Relaxed point defects in La3YO6 (R-3)

Each is one defect in a periodic cell, named by the atoms that it adds and removes. Nearby atoms may have rearranged, and its site needn't be the most stable one. Unless it was free, the lattice is the bulk crystal's, which may come from another functional.

La in place of one O atom (La19O35Y6, charge +5), loosely relaxed in r2SCAN:
60
Lattice="5.0726 -8.7861 0 -5.0726 -8.7861 0 0 0 -11.7856" pbc="T T T"
La 0.987 -14.205 -11.739
Y 0.037 -0.161 -11.681
O -1.132 -13.385 -11.144
O 1.936 -12.294 -10.885
O -0.814 -9.889 -10.941
O 3.354 -8.574 -10.399
La 0.937 -8.234 -10.38
O -4.037 -7.348 -10.398
La 1.531 -3.887 -10.385
O 0.666 -1.654 -10.366
Y -0.052 -11.68 -9.743
O 1.778 -6.121 -9.41
La 3.515 -10.814 -9.325
La -2.536 -9.201 -9.317
La -1.059 -15.364 -9.159
La -2.31 -5.561 -9.25
O -0.476 -4.196 -9.155
O -0.933 -7.409 -9.08
O -2.047 -11.526 -8.754
O 1.257 -10.174 -8.764
O 0.609 -13.627 -8.634
Y 0.343 -5.92 -7.775
O 3.81 -10.426 -7.063
O -3.086 -9.149 -7.066
O -0.853 -15.735 -6.928
O -1.823 -5.599 -6.886
La -2.511 -11.461 -6.385
La 1.567 -9.764 -6.401
La 0.823 -14.019 -6.287
O 0.75 -7.527 -6.347
O 1.128 -4.569 -6.269
Y -0.023 -0.068 -5.961
La -1.509 -7.929 -5.65
La -0.976 -3.563 -5.504
O -0.649 -10.141 -5.421
O 1.728 -12.005 -5.258
La 2.539 -6.269 -5.255
O -1.101 -13.14 -5.166
O -3.783 -7.214 -4.987
O 0.73 -1.91 -4.895
O 3.093 -8.619 -4.715
Y -0.019 -11.645 -3.921
O -1.206 -7.403 -3.273
O -0.808 -3.91 -3.152
O 2.05 -6.212 -2.946
La -3.351 -6.804 -2.826
O -1.86 -11.307 -2.564
La 0.838 -2.162 -2.635
La 2.358 -8.566 -2.491
O 0.997 -10.383 -2.375
O 0.526 -13.459 -2.229
Y -0.05 -5.845 -2.009
La -1.846 -13.423 -1.7
La 2.664 -11.985 -1.564
O -3.519 -8.758 -1.557
O 3.94 -10.006 -1.47
La -1.079 -9.312 -1.424
O -2.05 -5.586 -1.059
O 1.094 -4.114 -0.957
O 0.637 -7.733 -0.894

La in place of one O atom (La19O35Y6, charge -1), loosely relaxed in r2SCAN:
60
Lattice="5.0726 -8.7861 0 -5.0726 -8.7861 0 0 0 -11.7856" pbc="T T T"
O -1.131 -13.097 -11.043
O 2.074 -11.878 -10.909
O -0.789 -9.776 -10.944
O -3.831 -7.33 -10.575
O 3.288 -8.524 -10.352
La 0.885 -8.13 -10.414
La -2.382 -5.445 -10.307
La 1.593 -3.786 -10.313
O 0.681 -1.573 -10.344
Y 0.054 -11.561 -9.81
La -0.754 -14.982 -9.651
O 1.737 -6.019 -9.457
La 3.577 -10.731 -9.266
O -1.061 -7.205 -9.271
La -2.667 -9.017 -9.212
O -0.584 -4.174 -9.236
O 0.895 -13.462 -8.757
O -1.972 -11.371 -8.716
O 1.248 -10.056 -8.627
La 2.865 -7.692 -7.882
Y 0.084 -5.843 -7.831
O 3.78 -10.39 -6.898
O -2.974 -9.177 -6.859
La 0.92 -14.109 -6.454
La -2.461 -11.502 -6.385
O 0.662 -7.65 -6.437
O -1.726 -5.691 -6.444
O 1.013 -4.486 -6.33
La 1.494 -9.915 -6.188
Y -4.991 -8.913 -5.789
La -1.524 -7.894 -5.397
La 2.557 -6.283 -5.378
La -0.965 -3.605 -5.364
O 1.703 -12.121 -5.29
O -0.696 -10.186 -5.261
O -1.062 -13.18 -5.25
O -3.873 -7.204 -4.786
O 0.792 -1.979 -4.755
O 3.08 -8.7 -4.63
Y -0.028 -11.808 -3.854
O -1.265 -7.45 -3.071
O 1.965 -6.116 -3.06
O -0.807 -3.996 -3.055
O 1.042 -10.357 -2.453
O 0.643 -13.364 -2.392
O -1.765 -11.501 -2.447
La 2.547 -8.461 -2.425
La -3.538 -6.783 -2.441
La 0.929 -2.36 -2.447
Y -0.023 -5.852 -1.98
La -1.591 -13.729 -1.488
La -1.006 -9.391 -1.477
O -3.379 -9.042 -1.502
O -0.678 -15.948 -1.442
La 2.492 -12.036 -1.434
O 3.994 -10.174 -1.426
O 0.707 -7.715 -0.896
O -1.978 -5.552 -0.844
O 1.201 -4.261 -0.833
Y -0.005 -17.561 0

La in place of one O atom (La19O35Y6, charge -3, atomic moments summing to 2.1 μB), relaxed in r2SCAN:
60
Lattice="5.0726 -8.7861 0 -5.0726 -8.7861 0 0 0 -11.7856" pbc="T T T"
Y 5.05 -8.794 -11.692
O -1.196 -13.062 -10.967
O -0.704 -9.79 -10.982
O 2.026 -11.891 -10.949
La 0.916 -8.14 -10.487
O -3.907 -7.324 -10.475
La -2.459 -5.469 -10.404
La 1.57 -3.766 -10.317
O 3.338 -8.539 -10.196
O 0.657 -1.583 -10.219
Y 0.046 -11.54 -9.787
La -0.818 -14.972 -9.57
O -1.074 -7.219 -9.414
O 1.766 -6.1 -9.444
O -0.63 -4.234 -9.397
La 3.519 -10.847 -9.24
La -2.688 -8.974 -9.147
O 0.866 -13.438 -8.769
O -1.976 -11.304 -8.755
O 1.266 -10.07 -8.565
Y 0.015 -5.862 -7.954
La 2.892 -8.027 -7.809
O 3.842 -10.384 -6.897
O -2.91 -9.133 -6.814
O 0.717 -7.524 -6.592
O -1.774 -5.681 -6.619
O 1.004 -4.391 -6.628
La 0.912 -14.137 -6.461
La -2.422 -11.423 -6.428
La 1.544 -9.942 -5.952
Y -4.934 -8.961 -5.559
La -1.436 -7.793 -5.369
O -1.14 -13.151 -5.275
O 1.679 -12.232 -5.271
La -0.94 -3.658 -5.33
O -0.698 -10.144 -5.204
La 2.199 -5.972 -5.215
O 3.088 -8.17 -5.097
O -3.765 -7.104 -4.834
O 0.954 -2.16 -4.81
Y -0.076 -11.86 -3.849
O -1.358 -7.55 -3.001
O -0.78 -3.944 -2.982
O 2.108 -6.174 -2.903
O 1.095 -10.342 -2.607
La 2.76 -8.521 -2.608
La -3.615 -6.894 -2.461
La 0.892 -2.256 -2.467
O 0.604 -13.403 -2.388
O -1.772 -11.519 -2.418
Y -0.018 -5.888 -2.07
La 2.498 -12.045 -1.509
La -0.958 -9.412 -1.507
La -1.595 -13.739 -1.398
O -0.704 -15.978 -1.317
O 3.95 -10.185 -1.255
O -3.33 -9.075 -1.288
O 0.774 -7.763 -0.947
O -1.997 -5.58 -0.899
O 1.19 -4.274 -0.802

La in place of one O atom (La19O35Y6, charge +2, atomic moments summing to 0.5 μB), loosely relaxed in r2SCAN:
60
Lattice="5.0726 -8.7861 0 -5.0726 -8.7861 0 0 0 -11.7856" pbc="T T T"
Y 5.046 -8.782 -11.78
O -0.767 -9.786 -10.951
O -1.122 -13.144 -10.945
O 2.052 -11.891 -10.906
La 0.833 -8.115 -10.51
O -3.949 -7.321 -10.474
La -2.447 -5.477 -10.369
O 3.315 -8.501 -10.255
La 1.594 -3.792 -10.299
O 0.652 -1.603 -10.321
Y 0.061 -11.553 -9.773
La -0.766 -14.949 -9.547
La 3.567 -10.884 -9.31
La -2.636 -9.048 -9.262
O -1.076 -7.202 -9.345
O 1.791 -6.123 -9.305
O -0.586 -4.232 -9.317
O 0.875 -13.453 -8.69
O -1.966 -11.37 -8.713
O 1.288 -9.995 -8.545
La 2.778 -8.011 -7.998
Y 0 -5.844 -7.875
O 3.801 -10.364 -6.941
O -2.987 -9.118 -6.907
O 0.806 -7.519 -6.55
La 1.011 -14.069 -6.397
La -2.454 -11.42 -6.41
O -1.695 -5.669 -6.407
O 1.055 -4.485 -6.389
La 1.479 -9.947 -6.071
Y -4.95 -8.918 -5.758
O -1.057 -13.169 -5.359
La -1.529 -7.871 -5.391
O -0.692 -10.165 -5.263
La -0.925 -3.585 -5.346
O 1.734 -12.109 -5.243
La 2.416 -6.072 -5.219
O 3.087 -8.446 -4.89
O -3.84 -7.198 -4.804
O 0.796 -1.954 -4.734
Y -0.071 -11.85 -3.834
O -1.257 -7.457 -3.095
O -0.771 -3.999 -3.051
O 1.97 -6.11 -3
O 1.077 -10.345 -2.582
La 2.57 -8.464 -2.487
O 0.622 -13.376 -2.389
O -1.766 -11.536 -2.429
La -3.547 -6.798 -2.444
La 0.943 -2.373 -2.395
Y -0.041 -5.852 -1.953
La 2.483 -12.035 -1.466
La -1.006 -9.407 -1.532
O -3.371 -9.04 -1.454
O -0.705 -15.976 -1.438
La -1.569 -13.748 -1.404
O 3.962 -10.154 -1.443
O 0.749 -7.76 -0.952
O -2.007 -5.577 -0.867
O 1.208 -4.294 -0.78

La in place of one O atom (La19O35Y6, charge +4, atomic moments summing to 0.4 μB), relaxed in r2SCAN:
60
Lattice="5.0726 -8.7861 0 -5.0726 -8.7861 0 0 0 -11.7856" pbc="T T T"
La 0.925 -14.212 -11.76
Y 0.02 -0.101 -11.738
O -1.149 -13.301 -11.115
O 1.934 -12.269 -10.881
O -0.8 -9.865 -10.929
O 3.352 -8.587 -10.367
La 0.942 -8.221 -10.38
O -4.008 -7.332 -10.37
La 1.548 -3.854 -10.398
O 0.669 -1.623 -10.381
Y -0.051 -11.664 -9.745
O 1.784 -6.105 -9.408
La 3.53 -10.785 -9.327
La -2.549 -9.186 -9.327
La -2.323 -5.52 -9.295
La -1.055 -15.361 -9.171
O -0.468 -4.183 -9.167
O -0.942 -7.371 -9.118
O -2.043 -11.503 -8.737
O 1.263 -10.158 -8.748
O 0.6 -13.614 -8.625
Y 0.327 -5.912 -7.792
O 3.815 -10.418 -7.05
O -3.082 -9.127 -7.056
O -0.845 -15.742 -6.942
O -1.825 -5.592 -6.892
La -2.507 -11.434 -6.38
La 1.564 -9.76 -6.388
O 0.731 -7.519 -6.357
La 0.835 -14.027 -6.288
O 1.13 -4.557 -6.291
Y -0.016 -0.065 -5.951
La -1.52 -7.919 -5.606
La -0.97 -3.562 -5.501
O -0.65 -10.134 -5.41
O 1.731 -12.004 -5.286
La 2.529 -6.271 -5.277
O -1.098 -13.143 -5.188
O -3.797 -7.207 -4.956
O 0.733 -1.907 -4.877
O 3.1 -8.605 -4.719
Y -0.004 -11.665 -3.901
O -1.261 -7.446 -3.238
O -0.817 -3.939 -3.155
O 1.961 -6.198 -3.011
La -3.443 -6.858 -2.769
O -1.831 -11.381 -2.559
La 0.878 -2.225 -2.602
La 2.415 -8.522 -2.472
O 1.043 -10.368 -2.4
O 0.558 -13.392 -2.279
Y -0.089 -5.87 -2.015
La -1.838 -13.535 -1.697
La 2.646 -12.001 -1.554
O 3.966 -10.064 -1.464
O -3.441 -8.882 -1.536
La -1.048 -9.356 -1.447
O -2.086 -5.612 -1.033
O 1.102 -4.173 -0.951
O 0.65 -7.734 -0.895

La in place of one O atom (La19O35Y6, charge -2, atomic moments summing to 0.4 μB), loosely relaxed in r2SCAN:
60
Lattice="5.0726 -8.7861 0 -5.0726 -8.7861 0 0 0 -11.7856" pbc="T T T"
O -1.129 -13.117 -11.009
O 2.088 -11.882 -10.885
O -0.797 -9.786 -10.917
O -3.826 -7.342 -10.621
O 3.302 -8.506 -10.397
La 0.883 -8.139 -10.418
O 0.666 -1.58 -10.405
La -2.362 -5.457 -10.319
La 1.591 -3.795 -10.32
La -0.748 -15.026 -9.674
Y 0.049 -11.584 -9.685
O 1.726 -6.033 -9.457
La 3.599 -10.717 -9.291
O -1.065 -7.209 -9.26
La -2.684 -9.019 -9.228
O -0.575 -4.169 -9.233
O 0.951 -13.57 -8.833
O -2.076 -11.34 -8.781
O 1.307 -9.952 -8.731
La 2.841 -7.699 -7.857
Y 0.084 -5.835 -7.824
O 3.744 -10.407 -6.905
O -2.953 -9.194 -6.869
La 0.894 -13.986 -6.487
O 0.64 -7.681 -6.468
La -2.356 -11.53 -6.424
O -1.726 -5.65 -6.446
La 1.401 -10.002 -6.281
O 1.041 -4.482 -6.333
Y -4.985 -8.916 -5.802
La -1.544 -7.878 -5.404
La 2.562 -6.291 -5.37
La -0.949 -3.584 -5.363
O 1.743 -12.097 -5.155
O -1.072 -13.218 -5.113
O -0.715 -10.146 -5.145
O -3.879 -7.207 -4.795
O 0.796 -1.964 -4.749
O 3.095 -8.689 -4.639
Y -0.023 -11.793 -3.799
O -1.274 -7.431 -3.08
O 1.959 -6.126 -3.058
O -0.787 -3.993 -3.053
La 2.539 -8.473 -2.452
La -3.546 -6.771 -2.47
La 0.939 -2.361 -2.461
O -1.763 -11.499 -2.381
O 1.035 -10.356 -2.374
O 0.643 -13.356 -2.333
Y -0.025 -5.853 -1.991
O -0.687 -15.949 -1.47
La -1.594 -13.735 -1.475
O 3.997 -10.176 -1.454
O -3.381 -9.029 -1.531
La 2.497 -12.033 -1.411
La -1.014 -9.384 -1.447
O 0.698 -7.712 -0.905
O -1.975 -5.554 -0.862
O 1.2 -4.273 -0.84
Y -0.006 -17.56 -0.038

La in place of one O atom (La19O35Y6, charge -4, atomic moments summing to 1.5 μB), loosely relaxed in r2SCAN:
60
Lattice="5.0726 -8.7861 0 -5.0726 -8.7861 0 0 0 -11.7856" pbc="T T T"
Y -5.044 -8.821 -11.712
O -1.186 -12.989 -11.068
O -0.698 -9.772 -10.965
O 2.063 -11.874 -10.913
O -3.8 -7.351 -10.561
La 0.945 -8.143 -10.428
O 3.334 -8.563 -10.276
La -2.398 -5.447 -10.344
La 1.601 -3.757 -10.325
O 0.698 -1.562 -10.224
La -0.742 -14.989 -9.787
Y 0.047 -11.549 -9.808
O 1.764 -6.017 -9.523
O -1.035 -7.218 -9.388
O -0.595 -4.188 -9.359
La 3.58 -10.758 -9.2
La -2.695 -8.952 -9.087
O 0.875 -13.444 -8.817
O -1.954 -11.297 -8.705
O 1.27 -10.089 -8.632
Y 0.067 -5.861 -7.93
La 2.971 -7.678 -7.798
O 3.799 -10.372 -6.857
O -2.944 -9.185 -6.755
O -1.792 -5.689 -6.659
O 0.573 -7.641 -6.599
O 0.976 -4.407 -6.565
La 0.825 -14.152 -6.498
La -2.47 -11.489 -6.37
La 1.472 -9.906 -6.215
Y -4.974 -8.914 -5.605
La -1.474 -7.791 -5.364
La -0.969 -3.746 -5.355
O 1.698 -12.146 -5.305
La 2.406 -6.267 -5.344
O -1.137 -13.168 -5.204
O -0.684 -10.158 -5.205
O -3.795 -7.094 -4.81
O 0.812 -2.14 -4.802
O 2.9 -8.632 -4.697
Y -0.009 -11.826 -3.872
O -1.351 -7.563 -2.981
O 2.085 -6.15 -2.976
O -0.841 -3.878 -2.99
O -1.761 -11.48 -2.468
O 1.096 -10.381 -2.462
La -3.611 -6.878 -2.453
La 0.908 -2.267 -2.482
O 0.627 -13.395 -2.391
La 2.657 -8.484 -2.431
Y -0.031 -5.86 -2.118
La -1.613 -13.695 -1.493
La -0.966 -9.406 -1.474
La 2.496 -12.069 -1.427
O 3.982 -10.202 -1.276
O -3.326 -9.09 -1.324
O -0.692 -15.923 -1.246
O 0.76 -7.716 -0.926
O -1.967 -5.573 -0.873
O 1.188 -4.252 -0.845

Y in place of one O atom (La18O35Y7, charge +1, atomic moments summing to 1.5 μB), loosely relaxed in r2SCAN:
60
Lattice="5.0726 -8.7861 0 -5.0726 -8.7861 0 0 0 -11.7856" pbc="T T T"
O -1.214 -13.132 -11.09
O 1.912 -12.158 -10.965
O -0.779 -9.832 -10.898
La 0.996 -8.211 -10.354
O -3.99 -7.271 -10.429
La 1.589 -3.819 -10.367
O 0.701 -1.577 -10.382
O 3.383 -8.625 -10.205
La -2.278 -5.523 -10.015
Y 0.003 -11.675 -9.771
La 3.568 -10.786 -9.303
La -2.555 -9.146 -9.333
O 1.773 -6.081 -9.35
La -1.023 -15.316 -9.233
O -0.954 -7.331 -9.201
O -0.496 -4.187 -9.213
O 0.748 -13.616 -8.715
O -1.996 -11.462 -8.692
O 1.28 -10.153 -8.719
Y 0.154 -5.885 -7.814
O -0.783 -15.765 -6.986
O 3.844 -10.44 -7.012
O -3.064 -9.12 -7.027
O -1.72 -5.642 -6.544
La 0.96 -14.065 -6.41
La -2.49 -11.421 -6.363
La 1.566 -9.768 -6.388
O 0.719 -7.525 -6.406
O 1.136 -4.536 -6.342
Y 0.001 -0.061 -5.919
La -1.502 -7.91 -5.499
O -0.623 -10.153 -5.399
La 2.54 -6.262 -5.356
La -0.959 -3.587 -5.421
O -1.05 -13.168 -5.285
O 1.746 -12.015 -5.324
O -3.811 -7.22 -4.934
O 3.072 -8.592 -4.766
O 0.745 -1.907 -4.813
Y 0.013 -11.742 -3.9
O -1.211 -7.527 -3.154
O 1.831 -6.184 -3.1
O -0.861 -4.003 -3.087
La -3.45 -6.835 -2.701
O -1.832 -11.415 -2.608
La 2.409 -8.488 -2.496
La 0.861 -2.26 -2.511
O 1.027 -10.372 -2.428
O 0.6 -13.345 -2.289
Y -0.14 -5.893 -1.944
La -1.872 -13.624 -1.703
La 2.552 -12.024 -1.467
O -3.401 -8.999 -1.534
O 3.928 -10.067 -1.444
La -1.042 -9.407 -1.444
O 0.647 -7.743 -0.855
O 1.049 -4.221 -0.884
O -2.141 -5.651 -0.8
Y 0.575 -14.255 -0.094
Y -0.019 -17.531 -0.008

Y in place of one O atom (La18O35Y7, charge +3), loosely relaxed in r2SCAN:
60
Lattice="5.0726 -8.7861 0 -5.0726 -8.7861 0 0 0 -11.7856" pbc="T T T"
Y 0.016 -0.052 -11.771
O -1.157 -13.096 -10.966
O -0.733 -9.791 -10.96
O 2.062 -11.902 -10.889
La 0.84 -8.138 -10.561
O -3.891 -7.365 -10.45
La -2.38 -5.478 -10.377
La 1.608 -3.765 -10.288
O 0.695 -1.612 -10.286
O 3.37 -8.502 -10.117
Y 0.075 -11.555 -9.762
La -0.694 -14.975 -9.749
O -0.998 -7.2 -9.375
La 3.584 -10.873 -9.313
La -2.566 -9.061 -9.256
O -0.535 -4.246 -9.303
O 1.927 -6.219 -9.108
O 0.849 -13.51 -8.746
O -1.942 -11.362 -8.692
O 1.317 -9.926 -8.565
Y 2.583 -8.037 -8.049
Y 0.019 -5.845 -7.85
O 3.729 -10.146 -7.04
O -3.045 -9.077 -6.928
O 0.903 -7.55 -6.61
La 1.003 -14.079 -6.432
La -2.491 -11.401 -6.397
O -1.693 -5.692 -6.416
O 1.051 -4.499 -6.357
La 1.484 -9.926 -6.018
Y 0.048 -0.085 -5.773
O -1.057 -13.178 -5.417
La -1.58 -7.874 -5.379
O 1.728 -12.117 -5.29
O -0.717 -10.154 -5.276
La -0.939 -3.609 -5.33
La 2.445 -6.1 -5.215
O 3.064 -8.493 -4.759
O -3.864 -7.174 -4.804
O 0.723 -1.94 -4.772
Y -0.079 -11.862 -3.865
O -1.295 -7.457 -3.093
O -0.797 -4.002 -3.067
O 1.968 -6.114 -3.003
O 1.061 -10.354 -2.595
O -1.798 -11.529 -2.491
O 0.597 -13.378 -2.407
La 2.568 -8.466 -2.437
La -3.575 -6.791 -2.432
La 0.916 -2.37 -2.425
Y -0.06 -5.851 -1.97
La -1.024 -9.419 -1.566
La 2.456 -12.041 -1.46
O -3.392 -9.053 -1.467
La -1.605 -13.717 -1.439
O 3.955 -10.172 -1.388
O -0.729 -15.946 -1.28
O 0.713 -7.755 -0.965
O -2.025 -5.578 -0.874
O 1.184 -4.29 -0.773

Y in place of one O atom (La18O35Y7, charge +5), relaxed in r2SCAN:
60
Lattice="5.0726 -8.7861 0 -5.0726 -8.7861 0 0 0 -11.7856" pbc="T T T"
Y 0.034 -0.145 -11.7
O -1.183 -13.367 -11.147
O 1.833 -12.196 -11.014
O -0.811 -9.885 -10.896
O 0.897 -15.912 -10.746
O 3.372 -8.588 -10.359
La 0.972 -8.24 -10.357
La 1.573 -3.866 -10.351
O 0.694 -1.595 -10.311
La -2.212 -5.569 -9.809
Y -0.013 -11.665 -9.709
O 1.765 -6.106 -9.399
La 3.545 -10.788 -9.256
La -2.517 -9.221 -9.266
La -1.037 -15.331 -9.224
O -0.973 -7.356 -9.176
O -0.514 -4.206 -9.219
O 0.776 -13.671 -8.787
O -2.007 -11.503 -8.712
O 1.279 -10.172 -8.733
Y 0.238 -5.917 -7.77
O -0.776 -15.747 -6.981
O 3.838 -10.429 -7.027
O -3.049 -9.126 -7.027
O -1.74 -5.651 -6.676
La 0.954 -14.068 -6.399
La 1.578 -9.763 -6.372
O 0.743 -7.537 -6.374
La -2.499 -11.447 -6.348
O 1.155 -4.561 -6.321
Y 0.005 -0.055 -5.937
La -1.499 -7.914 -5.545
La -0.962 -3.607 -5.465
O -0.614 -10.155 -5.376
O 1.748 -12.035 -5.277
La 2.569 -6.27 -5.324
O -1.052 -13.177 -5.223
O -3.791 -7.212 -4.888
O 0.743 -1.916 -4.867
O 3.105 -8.6 -4.73
Y 0.002 -11.71 -3.945
O -1.247 -7.431 -3.139
O -0.841 -3.969 -3.091
O 1.939 -6.207 -3
La -3.389 -6.855 -2.713
O -1.867 -11.374 -2.598
La 0.836 -2.18 -2.624
La 2.303 -8.546 -2.539
O 0.999 -10.416 -2.395
O 0.469 -13.522 -2.129
Y -0.118 -5.859 -1.914
La -1.94 -13.47 -1.744
O -3.479 -8.885 -1.554
La 2.661 -11.956 -1.523
O 3.92 -9.956 -1.499
La -1.062 -9.4 -1.407
O 0.641 -7.754 -0.86
O 1.063 -4.129 -0.9
O -2.113 -5.575 -0.788
Y 0.799 -13.979 -0.018

Y in place of one O atom (La18O35Y7, charge -1, atomic moments summing to 1.5 μB), loosely relaxed in r2SCAN:
60
Lattice="5.0726 -8.7861 0 -5.0726 -8.7861 0 0 0 -11.7856" pbc="T T T"
O -1.196 -13.018 -11.009
O -0.798 -9.787 -10.953
O 2.04 -11.889 -10.919
O -3.824 -7.373 -10.591
La 0.859 -8.148 -10.43
O 3.359 -8.531 -10.348
La -2.414 -5.465 -10.324
La 1.597 -3.8 -10.288
O 0.704 -1.613 -10.333
La -0.743 -15.053 -9.764
Y 0.037 -11.549 -9.776
O 1.785 -6.125 -9.365
La 3.574 -10.776 -9.312
O -1.068 -7.208 -9.28
O -0.598 -4.204 -9.264
La -2.672 -9.016 -9.182
O 0.853 -13.475 -8.771
O -1.974 -11.364 -8.677
O 1.295 -9.934 -8.657
Y 2.752 -7.948 -8.033
Y 0.072 -5.849 -7.862
O 3.737 -10.314 -6.965
O -2.949 -9.138 -6.843
La 0.931 -14.115 -6.48
O 0.838 -7.528 -6.501
O -1.713 -5.674 -6.458
La -2.474 -11.429 -6.358
O 1.044 -4.479 -6.382
La 1.552 -9.829 -6.046
Y 0.017 -0.038 -5.84
La -1.522 -7.864 -5.41
La -0.966 -3.582 -5.398
O -1.077 -13.184 -5.311
O 1.716 -12.134 -5.305
O -0.709 -10.144 -5.23
La 2.441 -6.171 -5.227
O -3.841 -7.177 -4.799
O 0.752 -1.963 -4.797
O 3.11 -8.684 -4.507
Y -0.029 -11.823 -3.883
O -1.271 -7.439 -3.087
O -0.808 -4.015 -3.085
O 1.986 -6.13 -2.935
O -1.783 -11.53 -2.49
O 1.041 -10.375 -2.477
La -3.557 -6.794 -2.454
La 0.915 -2.377 -2.489
O 0.621 -13.375 -2.411
La 2.555 -8.462 -2.343
Y -0.041 -5.85 -1.951
La -1.008 -9.414 -1.5
O -3.374 -9.068 -1.547
O -0.664 -15.941 -1.36
La -1.584 -13.703 -1.437
La 2.476 -12.054 -1.446
O 3.997 -10.216 -1.399
O 0.657 -7.737 -0.896
O -2.005 -5.561 -0.856
O 1.179 -4.255 -0.807
Y -5.024 -8.841 -0.012

Y in place of one O atom (La18O35Y7, charge -3, atomic moments summing to 1.3 μB), loosely relaxed in r2SCAN:
60
Lattice="5.0726 -8.7861 0 -5.0726 -8.7861 0 0 0 -11.7856" pbc="T T T"
Y 5.042 -8.824 -11.69
O 1.999 -11.908 -10.956
O -0.732 -9.789 -10.977
O -1.218 -13.055 -10.93
La 0.943 -8.166 -10.473
O -3.927 -7.339 -10.448
La -2.467 -5.472 -10.419
La 1.556 -3.777 -10.29
O 0.664 -1.598 -10.217
O 3.39 -8.526 -10.068
Y 0.051 -11.542 -9.77
La -0.821 -15.023 -9.611
O -1.061 -7.212 -9.459
O 1.788 -6.168 -9.385
O -0.642 -4.252 -9.411
La 3.512 -10.848 -9.247
La -2.622 -9.005 -9.201
O 0.842 -13.454 -8.765
O -1.964 -11.317 -8.752
O 1.307 -9.951 -8.668
Y -0.001 -5.874 -7.955
Y 2.818 -8.098 -7.697
O 3.79 -10.238 -6.974
O -2.895 -9.111 -6.877
O 0.766 -7.557 -6.7
O 1.002 -4.381 -6.668
O -1.778 -5.676 -6.621
La 0.94 -14.141 -6.46
La -2.428 -11.417 -6.441
La 1.546 -9.888 -5.735
Y -4.893 -8.919 -5.625
O -1.13 -13.188 -5.341
O 3.19 -8.083 -5.273
La -1.373 -7.805 -5.337
La -0.932 -3.663 -5.319
O 1.699 -12.246 -5.23
O -0.747 -10.186 -5.198
La 2.169 -6.001 -5.216
O -3.731 -7.115 -4.83
O 0.94 -2.133 -4.827
Y -0.109 -11.909 -3.86
O -1.424 -7.536 -2.955
O -0.778 -3.93 -2.994
O 2.12 -6.1 -2.889
O 1.089 -10.388 -2.644
La 2.702 -8.47 -2.61
La -3.637 -6.886 -2.454
La 0.882 -2.256 -2.471
O 0.578 -13.418 -2.376
O -1.793 -11.52 -2.424
Y -0.022 -5.898 -2.081
La 2.487 -12.045 -1.519
La -0.956 -9.413 -1.534
La -1.61 -13.718 -1.376
O -0.739 -15.97 -1.251
O -3.353 -9.075 -1.291
O 3.914 -10.18 -1.23
O 0.785 -7.79 -0.96
O -2.01 -5.577 -0.904
O 1.163 -4.291 -0.762

Y in place of one O atom (La18O35Y7, charge +2, atomic moments summing to 0.8 μB), loosely relaxed in r2SCAN:
60
Lattice="5.0726 -8.7861 0 -5.0726 -8.7861 0 0 0 -11.7856" pbc="T T T"
Y -0.011 -0.04 -11.768
O -1.18 -13.255 -11.059
O 1.878 -12.17 -10.987
O -0.792 -9.854 -10.902
O -4.039 -7.249 -10.499
La 0.977 -8.223 -10.351
O 3.373 -8.608 -10.278
La 1.585 -3.839 -10.349
O 0.697 -1.593 -10.346
La -2.279 -5.531 -10.008
Y -0.001 -11.678 -9.751
O 1.777 -6.097 -9.352
La 3.558 -10.794 -9.294
La -2.552 -9.153 -9.317
La -1.016 -15.329 -9.213
O -0.963 -7.34 -9.2
O -0.502 -4.188 -9.218
O 0.753 -13.635 -8.728
O -1.996 -11.468 -8.697
O 1.281 -10.161 -8.722
Y 0.154 -5.892 -7.811
O -0.773 -15.759 -6.977
O 3.847 -10.427 -7.019
O -3.057 -9.111 -7.021
O -1.723 -5.646 -6.547
La 0.967 -14.06 -6.405
La -2.486 -11.424 -6.363
La 1.572 -9.76 -6.384
O 0.721 -7.524 -6.4
O 1.138 -4.536 -6.349
Y 0.005 -0.062 -5.92
La -1.498 -7.91 -5.497
O -0.617 -10.148 -5.397
La 2.539 -6.255 -5.357
La -0.954 -3.588 -5.427
O -1.046 -13.168 -5.271
O 1.751 -12.013 -5.327
O -3.806 -7.218 -4.892
O 3.091 -8.58 -4.75
O 0.751 -1.907 -4.826
Y 0.022 -11.728 -3.911
O -1.263 -7.49 -3.134
O 1.847 -6.175 -3.086
O -0.845 -3.994 -3.088
La -3.479 -6.848 -2.695
O -1.829 -11.396 -2.609
La 2.412 -8.486 -2.49
La 0.864 -2.255 -2.539
O 1.028 -10.359 -2.429
O 0.6 -13.349 -2.284
Y -0.14 -5.88 -1.94
La -1.88 -13.588 -1.725
La 2.568 -12.005 -1.484
O 3.94 -10.067 -1.464
O -3.419 -8.969 -1.528
La -1.038 -9.397 -1.442
O 0.653 -7.736 -0.857
O 1.063 -4.211 -0.876
O -2.155 -5.631 -0.802
Y 0.6 -14.196 -0.117
